Relaxed structures: Fm-3m ZrN(100) on P63/mmc Os(0001)

3 cells of ZrN(100) on 5 of Os(0001), with [001] along [1-100]; the film is strained by +3.2% and −0.7% in the plane and −0.1% along its normal. The learned potential PET-MAD placed the film on the substrate, for up to three pairs of terminations. DFT then relaxed up to 6 Å on each side of the interface, with the rest of the substrate held and the rest of the film rigid, and the same atoms of each slab alone.

The interface (18 N, 30 Os and 18 Zr atoms), relaxed in r2SCAN+rVV10:
66
Lattice="0 4.7258 0 -6.8211 -2.3629 0 0 0 38.4" pbc="T T F"
Os -6.818 -0.785 6.773
Os -4.089 -0.785 6.773
Os -5.454 1.578 6.773
Os -2.725 1.578 6.773
Os -1.361 3.941 6.773
Os -5.454 -1.574 8.86
Os -6.818 0.789 8.86
Os -4.09 0.789 8.86
Os -1.361 0.789 8.86
Os -2.726 3.152 8.86
Os -4.092 -0.787 11.04
Os -5.456 1.576 11.04
Os -2.728 1.576 11.04
Os 0.001 1.576 11.04
Os -1.364 3.938 11.04
Os -5.473 -1.561 13.224
Os -4.077 0.801 13.225
Os -1.363 0.781 13.241
Os -0.021 3.15 13.23
Os -2.705 3.15 13.231
Os -4.08 -0.784 15.302
Os -5.466 1.579 15.302
Os -2.697 1.589 15.394
Os -0.029 1.589 15.394
Os -1.364 3.96 15.469
Os -5.437 -1.57 17.377
Os -4.11 0.792 17.378
Os -6.736 0.818 17.511
Os -2.81 3.182 17.51
Os -1.362 0.814 17.768
Zr -5.929 -1.28 19.978
Zr -3.62 1.084 19.977
Zr -1.364 3.406 20.004
N -1.364 0.998 20.094
N -5.937 1.005 20.24
N -3.615 3.364 20.241
N -5.912 -1.338 22.346
N -3.636 1.023 22.345
N -1.364 3.384 22.33
Zr -5.909 1.024 22.408
Zr -1.364 1.023 22.41
Zr -3.638 3.387 22.408
Zr -5.911 -1.333 24.683
N -5.911 1.03 24.683
Zr -3.637 1.03 24.683
N -1.364 1.03 24.683
N -3.637 3.393 24.683
Zr -1.364 3.393 24.683
N -5.911 -1.333 26.969
Zr -5.911 1.03 26.969
N -3.637 1.03 26.969
Zr -1.364 1.03 26.969
Zr -3.637 3.393 26.969
N -1.364 3.393 26.969
Zr -5.912 -1.333 29.238
Zr -3.638 1.03 29.238
Zr -1.365 3.393 29.238
N -5.911 1.028 29.272
N -1.363 1.028 29.272
N -3.637 3.391 29.272
Zr -5.911 1.029 31.414
Zr -1.363 1.029 31.414
Zr -3.637 3.392 31.414
N -5.91 -1.334 31.605
N -3.636 1.029 31.605
N -1.363 3.392 31.605

The strained slab of Fm-3m ZrN(100) alone (18 N and 18 Zr atoms), relaxed in r2SCAN+rVV10:
36
Lattice="0 4.7258 0 -6.8211 -2.3629 0 0 0 25.6" pbc="T T F"
N -5.904 1.087 7.068
N -1.356 1.088 7.068
N -3.63 3.451 7.068
Zr -5.904 -1.275 7.228
Zr -3.63 1.088 7.228
Zr -1.356 3.45 7.228
N -5.904 -1.275 9.358
Zr -5.904 1.088 9.417
N -3.63 1.088 9.358
Zr -1.356 1.088 9.417
Zr -3.63 3.451 9.417
N -1.356 3.451 9.358
Zr -5.903 -1.275 11.657
N -5.903 1.088 11.657
Zr -3.63 1.088 11.657
N -1.356 1.088 11.657
N -3.63 3.451 11.657
Zr -1.356 3.451 11.657
N -5.903 -1.275 13.943
Zr -5.903 1.088 13.943
N -3.63 1.088 13.943
Zr -1.356 1.088 13.943
Zr -3.63 3.451 13.943
N -1.356 3.451 13.943
Zr -5.905 -1.275 16.212
N -5.903 1.086 16.245
Zr -3.631 1.088 16.212
N -1.356 1.086 16.245
N -3.629 3.449 16.245
Zr -1.357 3.451 16.212
Zr -5.903 1.087 18.387
Zr -1.356 1.087 18.387
Zr -3.63 3.45 18.387
N -5.902 -1.276 18.578
N -3.629 1.087 18.578
N -1.355 3.45 18.578
